Relaxed surfaces of WIr3Ti4 (P4/mmm)

Miller indices refer to the conventional cell with roughly a = 3.1 Å, c = 12.4 Å. A slab's termination, or an adsorbate's site, needn't be the most stable one. Unless it was free, the lattice is the bulk crystal's, which may come from another functional.

A (110) slab (12 Ir, 16 Ti and 4 W atoms), relaxed in r2SCAN:
32
Lattice="4.4359 0 0 0 12.2809 0 0 0 21.3939" pbc="T T F"
Ti 2.218 4.619 7.304
Ti 2.218 7.662 7.304
W 0 0 7.404
Ti 2.218 1.588 7.384
Ti 2.218 10.693 7.384
Ir 0 3.121 7.561
Ir 0 6.14 7.579
Ir 0 9.16 7.561
W 2.218 0 9.564
Ti 0 1.533 9.571
Ir 2.218 3.155 9.58
Ti 0 4.605 9.569
Ir 2.218 6.14 9.597
Ti 0 7.675 9.569
Ir 2.218 9.126 9.58
Ti 0 10.748 9.571
W 0 0 11.83
Ti 2.218 1.533 11.823
Ir 0 3.155 11.813
Ti 2.218 4.605 11.825
Ir 0 6.14 11.797
Ti 2.218 7.675 11.825
Ir 0 9.126 11.813
Ti 2.218 10.748 11.823
Ir 2.218 3.121 13.833
Ir 2.218 6.14 13.814
Ir 2.218 9.16 13.833
W 2.218 0 13.989
Ti 0 1.588 14.01
Ti 0 10.693 14.01
Ti 0 4.619 14.09
Ti 0 7.662 14.09

A (110) slab with F added as an adsorbate (1 F, 24 Ir, 32 Ti and 8 W atoms), relaxed in r2SCAN with the first 32 atoms held:
65
Lattice="8.8718 0 0 0 12.2809 0 0 0 21.3939" pbc="T T F"
Ti 2.218 1.588 6.134
Ti 6.654 1.588 6.134
Ti 2.218 4.619 6.054
Ti 6.654 4.619 6.054
Ti 2.218 7.662 6.054
Ti 6.654 7.662 6.054
Ti 2.218 10.693 6.134
Ti 6.654 10.693 6.134
W 0 0 6.154
W 4.436 0 6.154
Ir 0 3.121 6.311
Ir 4.436 3.121 6.311
Ir 0 6.14 6.329
Ir 4.436 6.14 6.329
Ir 0 9.16 6.311
Ir 4.436 9.16 6.311
W 2.218 0 8.314
W 6.654 0 8.314
Ti 0 1.533 8.321
Ti 4.436 1.533 8.321
Ir 2.218 3.155 8.33
Ir 6.654 3.155 8.33
Ti 0 4.605 8.319
Ti 4.436 4.605 8.319
Ir 2.218 6.14 8.347
Ir 6.654 6.14 8.347
Ti 0 7.675 8.319
Ti 4.436 7.675 8.319
Ir 2.218 9.126 8.33
Ir 6.654 9.126 8.33
Ti 0 10.748 8.321
Ti 4.436 10.748 8.321
W 4.438 0 10.576
W 8.867 0 10.605
Ti 2.212 1.533 10.572
Ti 6.656 1.534 10.571
Ir 8.867 3.149 10.566
Ir 4.432 3.157 10.565
Ti 2.215 4.604 10.573
Ti 6.652 4.604 10.576
Ir 4.434 6.14 10.55
Ir 8.869 6.14 10.553
Ti 2.215 7.676 10.573
Ti 6.652 7.677 10.576
Ir 4.432 9.124 10.565
Ir 8.867 9.132 10.566
Ti 2.212 10.748 10.572
Ti 6.656 10.747 10.571
Ir 2.207 3.124 12.58
Ir 6.653 3.116 12.584
Ir 2.216 6.14 12.564
Ir 6.649 6.14 12.566
Ir 2.207 9.157 12.58
Ir 6.653 9.165 12.584
W 2.268 0 12.685
W 6.567 0 12.691
Ti 4.42 1.581 12.77
Ti 8.858 1.592 12.805
Ti 4.432 4.619 12.84
Ti 8.868 4.619 12.836
Ti 4.432 7.662 12.84
Ti 8.868 7.662 12.836
Ti 4.42 10.699 12.77
Ti 8.858 10.689 12.805
F 0.442 0 14.092
